Relaxed structures from a DFT study of the reaction O-H* + HfCl4 → O-HfCl3* + HCl (first ligand exchange) on hydroxylated monoclinic ZrO2(-111), with 2.3 terminal OH, 2.3 bridging OH and 2.3 H2O per nm²

They can include metastable forms, forms that only their symmetry keeps from distorting, and reference structures, such as a clean host or a free molecule. Many lattices were held, and may come from another functional. Learned potentials proposed many of the starting structures, and made any amorphous part.

A slab (4 Cl, 24 H, 1 Hf, 84 O and 36 Zr atoms), relaxed in r2SCAN+rVV10 with the first 54 atoms held:
149
Lattice="11.9703 0 0 -4.9808 11.1149 0 0 0 27.5" pbc="T T F"
H 5.86 0.413 6.001
H 0.212 4.119 6
H 6.529 7.819 6
H 2.756 1.686 6.136
H 9.077 5.382 6.142
H 3.428 9.094 6.138
O 3.111 2.58 6.241
H 2.304 3.185 6.204
O -2.541 6.278 6.242
H 8.622 6.88 6.203
O 3.781 9.988 6.242
H 2.974 10.592 6.203
O 6.649 0.411 6.551
O 0.999 4.117 6.552
O 7.317 7.815 6.551
H 7.423 2.475 6.791
H 1.771 6.178 6.792
H -3.879 9.885 6.791
O 7.936 3.178 7.227
O 2.284 6.882 7.227
O -3.366 10.587 7.227
O 10.723 0.509 7.805
O 5.073 4.215 7.805
O -0.578 7.92 7.805
O 4.259 0.51 7.94
O -1.391 4.214 7.941
O 4.928 7.92 7.941
Zr 9.599 2.321 8.351
Zr 3.822 2.596 8.441
Zr 3.948 6.026 8.35
Zr -1.828 6.301 8.441
Zr -1.702 9.731 8.35
Zr 4.492 10.006 8.441
O 8.315 0.715 8.514
O 2.665 4.42 8.515
O -2.986 8.125 8.513
Zr 6.312 0.16 8.611
O 1.773 2 8.565
Zr 0.662 3.865 8.612
O 8.094 5.705 8.568
Zr 6.982 7.569 8.611
O 2.442 9.41 8.565
Zr 0.514 0.441 8.912
Zr 6.833 4.146 8.912
Zr 1.183 7.851 8.911
O 5.869 2.146 9.228
O 0.219 5.851 9.228
O 6.539 9.556 9.228
O -0.573 2.288 9.497
O 5.747 5.994 9.497
O 0.096 9.698 9.497
O 8.567 3.174 9.825
O 2.917 6.88 9.825
O -2.733 10.584 9.825
O 3.768 2.902 10.492
O -1.874 6.596 10.491
O 4.443 10.298 10.491
O 6.669 0.195 10.873
O 1.026 3.901 10.882
O 7.344 7.621 10.881
O 0.225 0.331 11.049
O 6.534 4.043 11.049
O 0.889 7.742 11.051
Zr 5.513 2.052 11.397
Zr -0.125 5.744 11.4
Zr 6.188 9.448 11.384
O 4.246 0.455 11.643
Zr -0.257 2.345 11.662
O -1.397 4.157 11.657
Zr 6.057 6.061 11.691
O 4.915 7.872 11.653
Zr 0.409 9.752 11.664
O 9.736 1.731 11.829
Zr 8.586 3.557 11.838
O -1.57 9.144 11.845
Zr -2.704 10.972 11.841
O 4.089 5.442 11.86
Zr 2.938 7.258 11.861
Zr 8.455 0.157 12.058
Zr 2.82 3.854 12.088
Zr -2.824 7.547 12.069
O 8.106 5.567 12.421
O 2.451 9.268 12.445
O 1.788 1.857 12.451
O 7.307 2 12.589
O 1.665 5.703 12.618
O -3.996 9.409 12.635
O 4.549 2.981 12.983
O -1.083 6.684 12.981
O 5.252 10.426 12.973
O -0.244 2.679 13.702
O 6.072 6.442 13.722
O 0.4 10.117 13.697
O 8.93 3.598 13.987
O 3.286 7.329 14.047
O -2.396 11.018 13.999
O 8.104 0.06 14.193
O -3.17 7.445 14.22
O 2.457 3.746 14.254
Zr 1.516 1.745 14.593
Zr 7.829 5.44 14.557
Zr 2.16 9.169 14.582
O 6.559 3.865 14.831
Zr -3.645 9.419 14.812
Zr 7.665 2.023 14.855
Zr 2.039 5.739 14.894
O 0.902 7.598 14.884
O 0.266 0.163 15.014
O 5.664 1.456 14.984
Zr 4.519 3.309 15.037
O 0.031 5.158 14.993
Zr -1.126 6.992 15.031
O 6.344 8.891 15.007
Zr 5.179 10.723 14.97
Zr -1.272 3.578 15.167
Zr -0.612 10.995 15.19
Zr 5.063 7.295 15.289
O 9.713 1.663 15.528
O 4.081 5.369 15.546
O -1.624 9.09 15.575
O 3.26 1.689 15.687
O -2.379 5.379 15.676
O 3.929 9.187 15.65
O 6.784 6.271 16.211
O 0.354 2.638 16.301
O 1.058 10.114 16.275
H 7.266 6.822 16.843
H 1.57 10.786 16.758
O 7.343 1.844 16.927
H 0.878 3.242 16.85
O 1.715 5.637 16.952
O -3.842 8.872 16.979
H 11.526 0.684 17.109
O 5.228 3.341 17.207
O -0.451 7.039 17.222
H -2.885 8.832 17.166
H 6.048 2.75 17.264
H 0.391 6.471 17.28
O 5.991 11.01 17.307
H 5.544 4.244 17.361
H -0.151 7.944 17.392
H 8.106 1.919 17.508
H 2.476 5.66 17.541
H 10.327 0.176 17.984
Cl 5.26 7.988 18.054
Cl 1.802 0.13 18.733
Hf 7.175 9.477 18.742
Cl 8.25 7.944 20.112
Cl 5.657 10.592 20.234

A slab (4 Cl, 24 H, 1 Hf, 84 O and 36 Zr atoms), relaxed in r2SCAN+rVV10 with the first 54 atoms held:
149
Lattice="11.9703 0 0 -4.9808 11.1149 0 0 0 27.5" pbc="T T F"
H 5.86 0.413 6.001
H 0.212 4.119 6
H 6.529 7.819 6
H 2.756 1.686 6.136
H 9.077 5.382 6.142
H 3.428 9.094 6.138
O 3.111 2.58 6.241
H 2.304 3.185 6.204
O -2.541 6.278 6.242
H 8.622 6.88 6.203
O 3.781 9.988 6.242
H 2.974 10.592 6.203
O 6.649 0.411 6.551
O 0.999 4.117 6.552
O 7.317 7.815 6.551
H 7.423 2.475 6.791
H 1.771 6.178 6.792
H -3.879 9.885 6.791
O 7.936 3.178 7.227
O 2.284 6.882 7.227
O -3.366 10.587 7.227
O 10.723 0.509 7.805
O 5.073 4.215 7.805
O -0.578 7.92 7.805
O 4.259 0.51 7.94
O -1.391 4.214 7.941
O 4.928 7.92 7.941
Zr 9.599 2.321 8.351
Zr 3.822 2.596 8.441
Zr 3.948 6.026 8.35
Zr -1.828 6.301 8.441
Zr -1.702 9.731 8.35
Zr 4.492 10.006 8.441
O 8.315 0.715 8.514
O 2.665 4.42 8.515
O -2.986 8.125 8.513
Zr 6.312 0.16 8.611
O 1.773 2 8.565
Zr 0.662 3.865 8.612
O 8.094 5.705 8.568
Zr 6.982 7.569 8.611
O 2.442 9.41 8.565
Zr 0.514 0.441 8.912
Zr 6.833 4.146 8.912
Zr 1.183 7.851 8.911
O 5.869 2.146 9.228
O 0.219 5.851 9.228
O 6.539 9.556 9.228
O -0.573 2.288 9.497
O 5.747 5.994 9.497
O 0.096 9.698 9.497
O 8.567 3.174 9.825
O 2.917 6.88 9.825
O -2.733 10.584 9.825
O 3.788 2.938 10.486
O -1.866 6.639 10.487
O 4.462 10.336 10.494
O 6.688 0.206 10.875
O 1.033 3.906 10.873
O 7.354 7.64 10.882
O 0.226 0.336 11.054
O 6.536 4.053 11.052
O 0.89 7.753 11.051
Zr 5.523 2.05 11.391
Zr -0.128 5.753 11.394
Zr 6.189 9.458 11.4
O 4.237 0.455 11.551
O -1.407 4.165 11.583
O 4.905 7.863 11.568
Zr -0.258 2.359 11.666
Zr 6.063 6.079 11.689
Zr 0.413 9.768 11.652
Zr 8.587 3.589 11.834
Zr -2.702 10.994 11.836
O 9.753 1.738 11.892
O 4.12 5.436 11.939
Zr 2.945 7.267 11.852
O -1.551 9.161 11.905
Zr 8.477 0.154 12.075
Zr 2.819 3.847 12.079
Zr -2.826 7.561 12.075
O 1.781 1.877 12.438
O 8.1 5.606 12.415
O 2.464 9.283 12.425
O 7.322 2.012 12.589
O 1.667 5.703 12.592
O -3.983 9.424 12.658
O 4.498 2.852 12.992
O -1.117 6.641 12.983
O 5.229 10.31 13.014
O -0.206 2.821 13.688
O 6.163 6.69 13.713
O 0.492 10.308 13.662
O 8.977 3.682 13.952
O 3.305 7.344 14.005
O -2.33 11.09 13.987
O 8.122 0.116 14.229
O 2.479 3.782 14.25
O -3.158 7.506 14.257
O 6.497 3.942 14.495
Zr 2.215 9.199 14.542
Zr 1.524 1.794 14.584
Zr 7.853 5.483 14.57
O 0.23 0.194 14.728
O 0.901 7.655 14.693
Zr 7.695 2.135 14.793
Zr 2.044 5.788 14.843
Zr -3.528 9.504 14.812
Zr 4.552 3.36 15.015
Zr -1.103 7.049 15.027
Zr 5.195 10.858 15.036
O 0.071 5.222 15.08
O 5.782 1.537 15.247
Zr -1.258 3.649 15.181
Zr -0.547 11.066 15.169
Zr 5.059 7.271 15.278
O 9.734 1.716 15.462
O 4.102 5.412 15.467
O -1.552 9.15 15.485
O 4.021 9.167 15.53
O 3.297 1.73 15.672
O -2.347 5.445 15.657
O 6.569 8.901 15.687
O 6.704 6.133 16.201
O 0.377 2.664 16.264
O 1.04 10.005 16.261
O 7.784 3.09 16.673
H 0.896 3.187 16.889
O 1.869 5.983 16.903
O -3.494 10.176 16.949
H 1.576 10.481 16.914
H 7.198 6.41 16.998
H 6.339 3.392 17.085
O 5.344 3.633 17.13
O -0.324 7.26 17.148
H 5.353 4.597 17.242
H 0.55 6.736 17.214
H -0.05 8.19 17.198
O 5.615 10.871 17.183
H 8.347 2.687 17.341
H -2.683 9.841 17.354
H 2.639 6.069 17.475
H 10.67 0.611 17.619
Hf 6.788 9.278 17.766
Cl 4.852 7.674 18.03
Cl 8.355 7.491 18.383
Cl 7.883 0.284 18.649
H 6.921 0.959 19.164
Cl 6.826 10.322 19.904

A slab (4 Cl, 24 H, 1 Hf, 84 O and 36 Zr atoms), relaxed in r2SCAN+rVV10 with the first 54 atoms held:
149
Lattice="11.9703 0 0 -4.9808 11.1149 0 0 0 27.5" pbc="T T F"
H 5.86 0.413 6.001
H 0.212 4.119 6
H 6.529 7.819 6
H 2.756 1.686 6.136
H 9.077 5.382 6.142
H 3.428 9.094 6.138
O 3.111 2.58 6.241
H 2.304 3.185 6.204
O -2.541 6.278 6.242
H 8.622 6.88 6.203
O 3.781 9.988 6.242
H 2.974 10.592 6.203
O 6.649 0.411 6.551
O 0.999 4.117 6.552
O 7.317 7.815 6.551
H 7.423 2.475 6.791
H 1.771 6.178 6.792
H -3.879 9.885 6.791
O 7.936 3.178 7.227
O 2.284 6.882 7.227
O -3.366 10.587 7.227
O 10.723 0.509 7.805
O 5.073 4.215 7.805
O -0.578 7.92 7.805
O 4.259 0.51 7.94
O -1.391 4.214 7.941
O 4.928 7.92 7.941
Zr 9.599 2.321 8.351
Zr 3.822 2.596 8.441
Zr 3.948 6.026 8.35
Zr -1.828 6.301 8.441
Zr -1.702 9.731 8.35
Zr 4.492 10.006 8.441
O 8.315 0.715 8.514
O 2.665 4.42 8.515
O -2.986 8.125 8.513
Zr 6.312 0.16 8.611
O 1.773 2 8.565
Zr 0.662 3.865 8.612
O 8.094 5.705 8.568
Zr 6.982 7.569 8.611
O 2.442 9.41 8.565
Zr 0.514 0.441 8.912
Zr 6.833 4.146 8.912
Zr 1.183 7.851 8.911
O 5.869 2.146 9.228
O 0.219 5.851 9.228
O 6.539 9.556 9.228
O -0.573 2.288 9.497
O 5.747 5.994 9.497
O 0.096 9.698 9.497
O 8.567 3.174 9.825
O 2.917 6.88 9.825
O -2.733 10.584 9.825
O 3.788 2.918 10.483
O -1.88 6.603 10.498
O 4.455 10.336 10.485
O 6.684 0.212 10.883
O 1.024 3.925 10.882
O 7.351 7.611 10.878
O 6.545 4.049 11.045
O 0.887 7.743 11.049
O 0.213 0.328 11.057
Zr 5.527 2.05 11.396
Zr -0.141 5.753 11.396
Zr 6.193 9.452 11.393
O 4.247 0.459 11.599
O -1.404 4.157 11.628
O 4.907 7.86 11.578
Zr -0.249 2.353 11.696
Zr 6.058 6.057 11.654
Zr 0.406 9.766 11.662
Zr 2.941 7.285 11.835
Zr -2.71 10.972 11.836
O 9.761 1.737 11.925
Zr 8.602 3.576 11.856
O 4.087 5.453 11.882
O -1.558 9.137 11.854
Zr 8.47 0.145 12.075
Zr 2.823 3.85 12.062
Zr -2.831 7.554 12.092
O 1.8 1.873 12.4
O 2.445 9.283 12.429
O 8.087 5.574 12.455
O 7.338 2.033 12.609
O 1.649 5.72 12.636
O -3.979 9.388 12.624
O 4.552 2.969 12.966
O -1.1 6.66 13.005
O 5.161 10.264 12.981
O -0.183 2.81 13.723
O 6.092 6.535 13.685
O 0.438 10.175 13.684
O -2.319 11.047 13.948
O 3.252 7.353 13.984
O 8.991 3.747 14.093
O 8.11 0.065 14.228
O 2.466 3.767 14.208
O -3.173 7.458 14.27
O 0.174 0.188 14.5
Zr 1.551 1.712 14.552
Zr 7.787 5.509 14.599
Zr 2.179 9.207 14.576
O 6.547 3.932 14.759
Zr 2.008 5.756 14.779
Zr -3.614 9.51 14.839
Zr 7.693 2.068 14.851
O 0.895 7.629 14.877
O 5.713 1.497 14.99
Zr 4.52 3.341 15.009
Zr -1.112 7.102 15.042
Zr 5.214 10.746 15.001
O 0.002 5.213 15.135
Zr 5.031 7.33 15.182
O 6.433 8.91 15.229
Zr -0.588 11.039 15.183
Zr -1.215 3.547 15.276
O 9.743 1.662 15.442
O 3.981 5.421 15.515
O -1.546 9.092 15.486
O 3.327 1.735 15.64
O 3.943 9.121 15.665
O 9.463 5.51 16
O 0.542 2.582 16.162
O 6.565 6.303 16.246
O 1.085 10.146 16.265
O -3.47 10.726 16.585
H 1.611 10.799 16.754
O 7.406 2.004 16.907
H 7.032 6.839 16.916
O 1.824 6.102 17.025
H 0.774 2.477 17.087
H 7.002 10.888 17.058
O 5.99 10.974 17.135
H 6.064 2.815 17.219
O 5.233 3.4 17.16
O -0.703 6.93 17.248
H 0.891 6.298 17.306
H -2.961 10.322 17.299
H 10.796 0.772 17.404
H 5.569 4.286 17.374
H 8.128 2.197 17.517
H 2.298 5.629 17.716
H -0.533 7.78 17.676
Cl -1.419 3.511 17.992
Cl -3.534 7.993 17.999
Hf -2.366 5.843 18.074
Cl 7.582 4.849 18.896
Cl -1.254 6.192 20.141

A slab (4 Cl, 24 H, 1 Hf, 84 O and 36 Zr atoms), relaxed in r2SCAN+rVV10 with the first 54 atoms held:
149
Lattice="11.9703 0 0 -4.9808 11.1149 0 0 0 27.5" pbc="T T F"
H 5.86 0.413 6.001
H 0.212 4.119 6
H 6.529 7.819 6
H 2.756 1.686 6.136
H 9.077 5.382 6.142
H 3.428 9.094 6.138
O 3.111 2.58 6.241
H 2.304 3.185 6.204
O -2.541 6.278 6.242
H 8.622 6.88 6.203
O 3.781 9.988 6.242
H 2.974 10.592 6.203
O 6.649 0.411 6.551
O 0.999 4.117 6.552
O 7.317 7.815 6.551
H 7.423 2.475 6.791
H 1.771 6.178 6.792
H -3.879 9.885 6.791
O 7.936 3.178 7.227
O 2.284 6.882 7.227
O -3.366 10.587 7.227
O 10.723 0.509 7.805
O 5.073 4.215 7.805
O -0.578 7.92 7.805
O 4.259 0.51 7.94
O -1.391 4.214 7.941
O 4.928 7.92 7.941
Zr 9.599 2.321 8.351
Zr 3.822 2.596 8.441
Zr 3.948 6.026 8.35
Zr -1.828 6.301 8.441
Zr -1.702 9.731 8.35
Zr 4.492 10.006 8.441
O 8.315 0.715 8.514
O 2.665 4.42 8.515
O -2.986 8.125 8.513
Zr 6.312 0.16 8.611
O 1.773 2 8.565
Zr 0.662 3.865 8.612
O 8.094 5.705 8.568
Zr 6.982 7.569 8.611
O 2.442 9.41 8.565
Zr 0.514 0.441 8.912
Zr 6.833 4.146 8.912
Zr 1.183 7.851 8.911
O 5.869 2.146 9.228
O 0.219 5.851 9.228
O 6.539 9.556 9.228
O -0.573 2.288 9.497
O 5.747 5.994 9.497
O 0.096 9.698 9.497
O 8.567 3.174 9.825
O 2.917 6.88 9.825
O -2.733 10.584 9.825
O 3.783 2.922 10.483
O -1.867 6.62 10.488
O 4.439 10.299 10.498
O 6.679 0.2 10.874
O 1.03 3.915 10.886
O 7.344 7.628 10.883
O 0.218 0.329 11.049
O 0.892 7.752 11.044
O 6.533 4.035 11.058
Zr 5.523 2.042 11.391
Zr -0.131 5.756 11.401
Zr 6.183 9.456 11.394
O 4.237 0.449 11.584
O -1.404 4.165 11.617
O 4.916 7.864 11.636
Zr 0.404 9.761 11.65
Zr -0.265 2.353 11.663
Zr 6.069 6.058 11.699
O 9.737 1.727 11.839
Zr 8.587 3.563 11.838
Zr -2.708 10.985 11.838
O 4.106 5.442 11.917
Zr 2.95 7.281 11.853
O -1.566 9.156 11.876
Zr 8.468 0.145 12.086
Zr 2.82 3.848 12.071
Zr -2.831 7.555 12.073
O 1.775 1.864 12.432
O 8.12 5.579 12.411
O 2.43 9.278 12.449
O 7.319 1.977 12.616
O 1.684 5.739 12.611
O -4.002 9.42 12.646
O 4.49 2.861 12.974
O -1.091 6.694 12.975
O 5.235 10.383 13
O -0.246 2.723 13.689
O 6.124 6.502 13.725
O 0.435 10.226 13.688
O 8.97 3.621 13.948
O -2.396 11.042 13.991
O 3.323 7.45 14.085
O 2.452 3.755 14.219
O -3.178 7.471 14.223
O 8.129 0.044 14.253
O 6.485 3.892 14.497
Zr 1.509 1.79 14.581
Zr 7.853 5.409 14.565
Zr 2.132 9.213 14.594
Zr 7.677 2.086 14.836
Zr 2.029 5.758 14.841
O 0.901 7.615 14.832
Zr -3.646 9.445 14.8
O 0.247 0.202 14.948
O 0.042 5.186 14.949
Zr 4.538 3.331 14.997
Zr -1.132 7.031 15.025
Zr 5.212 10.799 15.033
O 6.307 8.908 15.111
O 5.746 1.508 15.187
Zr -1.27 3.611 15.183
Zr -0.62 11.03 15.186
Zr 5.084 7.249 15.272
O 4.073 5.365 15.426
O 9.755 1.664 15.49
O -2.337 5.426 15.632
O -1.677 9.137 15.58
O 3.267 1.7 15.679
O 3.811 9.222 15.983
O 6.817 6.268 16.176
O 0.96 10.056 16.2
O 0.422 2.754 16.262
O 7.833 3.294 16.573
H 0.944 3.441 16.713
O 1.716 5.537 16.898
H 6.336 3.476 17.045
O 5.326 3.59 17.12
H 7.151 6.413 17.065
O -3.963 9.396 17.06
H 1.051 9.711 17.106
H 0.382 6.314 17.211
O -0.47 6.879 17.198
H 8.329 2.884 17.293
H 5.192 4.521 17.347
H 7.133 9.791 17.32
O 5.616 10.595 17.263
H 2.446 5.711 17.504
H -0.197 7.704 17.623
H 10.791 0.329 17.684
H -3.295 9.586 17.726
Cl 4.771 7.202 17.968
Hf 3.914 9.593 18.048
Cl 7.816 0.619 18.067
Cl 1.772 8.6 18.756
Cl 4.973 9.767 20.162

A slab (4 Cl, 24 H, 1 Hf, 84 O and 36 Zr atoms), relaxed in r2SCAN+rVV10 with the first 54 atoms held:
149
Lattice="11.9703 0 0 -4.9808 11.1149 0 0 0 27.5" pbc="T T F"
H 5.86 0.413 6.001
H 0.212 4.119 6
H 6.529 7.819 6
H 2.756 1.686 6.136
H 9.077 5.382 6.142
H 3.428 9.094 6.138
O 3.111 2.58 6.241
H 2.304 3.185 6.204
O -2.541 6.278 6.242
H 8.622 6.88 6.203
O 3.781 9.988 6.242
H 2.974 10.592 6.203
O 6.649 0.411 6.551
O 0.999 4.117 6.552
O 7.317 7.815 6.551
H 7.423 2.475 6.791
H 1.771 6.178 6.792
H -3.879 9.885 6.791
O 7.936 3.178 7.227
O 2.284 6.882 7.227
O -3.366 10.587 7.227
O 10.723 0.509 7.805
O 5.073 4.215 7.805
O -0.578 7.92 7.805
O 4.259 0.51 7.94
O -1.391 4.214 7.941
O 4.928 7.92 7.941
Zr 9.599 2.321 8.351
Zr 3.822 2.596 8.441
Zr 3.948 6.026 8.35
Zr -1.828 6.301 8.441
Zr -1.702 9.731 8.35
Zr 4.492 10.006 8.441
O 8.315 0.715 8.514
O 2.665 4.42 8.515
O -2.986 8.125 8.513
Zr 6.312 0.16 8.611
O 1.773 2 8.565
Zr 0.662 3.865 8.612
O 8.094 5.705 8.568
Zr 6.982 7.569 8.611
O 2.442 9.41 8.565
Zr 0.514 0.441 8.912
Zr 6.833 4.146 8.912
Zr 1.183 7.851 8.911
O 5.869 2.146 9.228
O 0.219 5.851 9.228
O 6.539 9.556 9.228
O -0.573 2.288 9.497
O 5.747 5.994 9.497
O 0.096 9.698 9.497
O 8.567 3.174 9.825
O 2.917 6.88 9.825
O -2.733 10.584 9.825
O 3.788 2.915 10.485
O -1.881 6.599 10.497
O 4.454 10.334 10.484
O 6.684 0.212 10.885
O 1.024 3.924 10.882
O 7.351 7.611 10.877
O 6.543 4.048 11.045
O 0.887 7.741 11.049
O 0.213 0.33 11.057
Zr 5.527 2.049 11.397
Zr -0.14 5.752 11.395
Zr 6.192 9.453 11.392
O 4.248 0.459 11.607
O -1.404 4.157 11.63
O 4.908 7.86 11.58
Zr -0.25 2.353 11.699
Zr 6.058 6.059 11.655
Zr 0.407 9.763 11.661
Zr 2.943 7.283 11.837
Zr -2.712 10.973 11.836
O 9.758 1.739 11.922
Zr 8.601 3.578 11.854
O 4.088 5.451 11.882
O -1.56 9.137 11.851
Zr 8.47 0.145 12.074
Zr 2.821 3.849 12.065
Zr -2.833 7.555 12.09
O 1.8 1.873 12.403
O 2.448 9.278 12.428
O 8.08 5.573 12.455
O 7.337 2.038 12.612
O 1.651 5.718 12.637
O -3.979 9.392 12.62
O 4.558 2.975 12.972
O -1.099 6.659 13
O 5.162 10.273 12.974
O -0.186 2.809 13.725
O 6.094 6.534 13.691
O 0.433 10.152 13.682
O 3.261 7.348 13.989
O -2.324 11.05 13.951
O 8.974 3.749 14.093
O 8.106 0.055 14.224
O 2.469 3.761 14.21
O -3.173 7.457 14.26
O 0.173 0.193 14.506
Zr 1.544 1.715 14.558
Zr 7.787 5.514 14.606
Zr 2.182 9.199 14.575
Zr 7.689 2.061 14.848
O 6.546 3.918 14.844
Zr 2.01 5.752 14.782
Zr -3.622 9.506 14.839
O 0.897 7.623 14.871
O 5.711 1.474 14.955
Zr 4.527 3.336 15.01
Zr -1.11 7.099 15.034
Zr 5.209 10.74 14.996
O 0.004 5.209 15.133
Zr 5.035 7.32 15.196
O 6.423 8.911 15.191
Zr -0.592 11.027 15.173
Zr -1.225 3.552 15.277
O 9.733 1.658 15.428
O 3.978 5.413 15.524
O -1.548 9.087 15.483
O 3.322 1.731 15.662
O 3.941 9.116 15.672
O 9.474 5.516 15.987
O 0.533 2.592 16.167
O 6.608 6.338 16.224
O 1.08 10.14 16.266
O -3.482 10.699 16.597
H 1.617 10.789 16.748
O 7.395 2.002 16.916
H 6.572 5.821 17.05
O 1.82 6.114 17.021
H 0.701 2.461 17.102
H 6.989 10.872 17.061
O 5.976 10.967 17.132
H 6.103 2.757 17.214
O 5.174 3.21 17.194
O -0.695 6.934 17.244
H 0.89 6.321 17.308
H -2.996 10.253 17.303
H 10.784 0.764 17.402
H 8.12 2.229 17.512
H 4.596 2.655 17.728
H 2.322 5.699 17.729
H -0.551 7.798 17.653
Cl -1.505 3.485 17.958
Hf -2.39 5.892 18.057
Cl -3.451 8.041 18.118
Cl 7.508 4.88 18.792
Cl -1.246 6.041 20.133

A slab (4 Cl, 24 H, 1 Hf, 84 O and 36 Zr atoms), relaxed in r2SCAN+rVV10 with the first 54 atoms held:
149
Lattice="11.9703 0 0 -4.9808 11.1149 0 0 0 27.5" pbc="T T F"
H 5.86 0.413 6.001
H 0.212 4.119 6
H 6.529 7.819 6
H 2.756 1.686 6.136
H 9.077 5.382 6.142
H 3.428 9.094 6.138
O 3.111 2.58 6.241
H 2.304 3.185 6.204
O -2.541 6.278 6.242
H 8.622 6.88 6.203
O 3.781 9.988 6.242
H 2.974 10.592 6.203
O 6.649 0.411 6.551
O 0.999 4.117 6.552
O 7.317 7.815 6.551
H 7.423 2.475 6.791
H 1.771 6.178 6.792
H -3.879 9.885 6.791
O 7.936 3.178 7.227
O 2.284 6.882 7.227
O -3.366 10.587 7.227
O 10.723 0.509 7.805
O 5.073 4.215 7.805
O -0.578 7.92 7.805
O 4.259 0.51 7.94
O -1.391 4.214 7.941
O 4.928 7.92 7.941
Zr 9.599 2.321 8.351
Zr 3.822 2.596 8.441
Zr 3.948 6.026 8.35
Zr -1.828 6.301 8.441
Zr -1.702 9.731 8.35
Zr 4.492 10.006 8.441
O 8.315 0.715 8.514
O 2.665 4.42 8.515
O -2.986 8.125 8.513
Zr 6.312 0.16 8.612
O 1.773 2 8.566
Zr 0.662 3.864 8.612
O 8.094 5.704 8.568
Zr 6.982 7.569 8.612
O 2.442 9.41 8.565
Zr 0.514 0.441 8.912
Zr 6.834 4.146 8.912
Zr 1.183 7.85 8.912
O 5.869 2.146 9.228
O 0.219 5.851 9.228
O 6.539 9.556 9.228
O -0.573 2.288 9.497
O 5.747 5.994 9.497
O 0.096 9.698 9.497
O 8.567 3.174 9.825
O 2.917 6.88 9.825
O -2.733 10.584 9.825
O 3.77 2.892 10.495
O -1.881 6.595 10.489
O 4.447 10.296 10.497
O 6.672 0.203 10.88
O 1.023 3.897 10.884
O 7.346 7.629 10.885
O 0.22 0.327 11.049
O 0.885 7.741 11.045
O 6.538 4.038 11.054
Zr 5.51 2.051 11.396
Zr -0.129 5.746 11.394
Zr 6.187 9.45 11.399
O 4.243 0.457 11.643
O 4.914 7.869 11.641
Zr -0.262 2.341 11.674
O -1.397 4.158 11.66
Zr 6.06 6.06 11.689
Zr 0.406 9.752 11.656
O 9.728 1.728 11.833
Zr 8.593 3.572 11.84
O -1.578 9.153 11.846
Zr -2.711 10.98 11.844
O 4.092 5.434 11.861
Zr 2.942 7.256 11.851
Zr 8.471 0.136 12.063
Zr 2.818 3.842 12.091
Zr -2.83 7.551 12.074
O 8.107 5.573 12.43
O 2.446 9.266 12.43
O 1.769 1.855 12.454
O 7.313 1.996 12.611
O 1.667 5.7 12.603
O -4.001 9.42 12.657
O 4.556 2.967 12.995
O -1.083 6.712 12.963
O 5.259 10.398 13.01
O -0.29 2.632 13.719
O 6.097 6.467 13.706
O 0.405 10.122 13.685
O 8.921 3.615 13.981
O 3.273 7.339 14.021
O -2.412 11.043 14.01
O 8.097 0.042 14.193
O 2.424 3.708 14.226
O -3.177 7.464 14.23
Zr 1.491 1.766 14.623
Zr 7.8 5.464 14.594
Zr 2.163 9.157 14.57
Zr 7.674 2.018 14.762
O 6.575 3.83 14.848
Zr 2.019 5.72 14.84
Zr -3.651 9.436 14.82
O 0.002 5.158 14.909
O 0.908 7.588 14.887
O 5.69 1.445 15.025
Zr -1.132 6.995 15.01
Zr 5.18 10.736 15.044
O 0.249 0.169 15.092
Zr 4.525 3.312 15.052
O 6.378 8.861 15.125
Zr -1.286 3.588 15.194
Zr -0.611 10.994 15.168
Zr 5.032 7.278 15.266
O 4.052 5.329 15.368
O 9.647 1.672 15.539
O -2.371 5.414 15.632
O -1.622 9.113 15.568
O 3.924 9.17 15.636
O 3.272 1.696 15.729
O 6.679 6.18 16.246
O 0.412 2.773 16.268
O 1.033 10.07 16.274
H 0.914 3.486 16.708
H 1.566 10.707 16.774
O 1.674 5.449 16.888
O 7.299 1.631 17.007
O -3.681 9.183 17.115
H 6.543 2.24 17.215
O 5.347 3.616 17.205
H 0.368 6.369 17.238
O -0.427 6.998 17.198
H -0.048 7.876 17.35
H -2.739 9.035 17.301
O 5.495 10.583 17.364
H 2.426 5.583 17.48
H 8.025 1.947 17.572
H 7.813 8.508 17.663
H 5.249 9.703 17.695
H 6.399 10.754 17.662
Cl 4.408 7.163 17.843
H 4.755 3.342 17.922
Hf 6.348 5.384 18.047
Cl 8.411 4.119 18.233
Cl 7.473 7.204 19.241
Cl 5.126 4.623 19.994
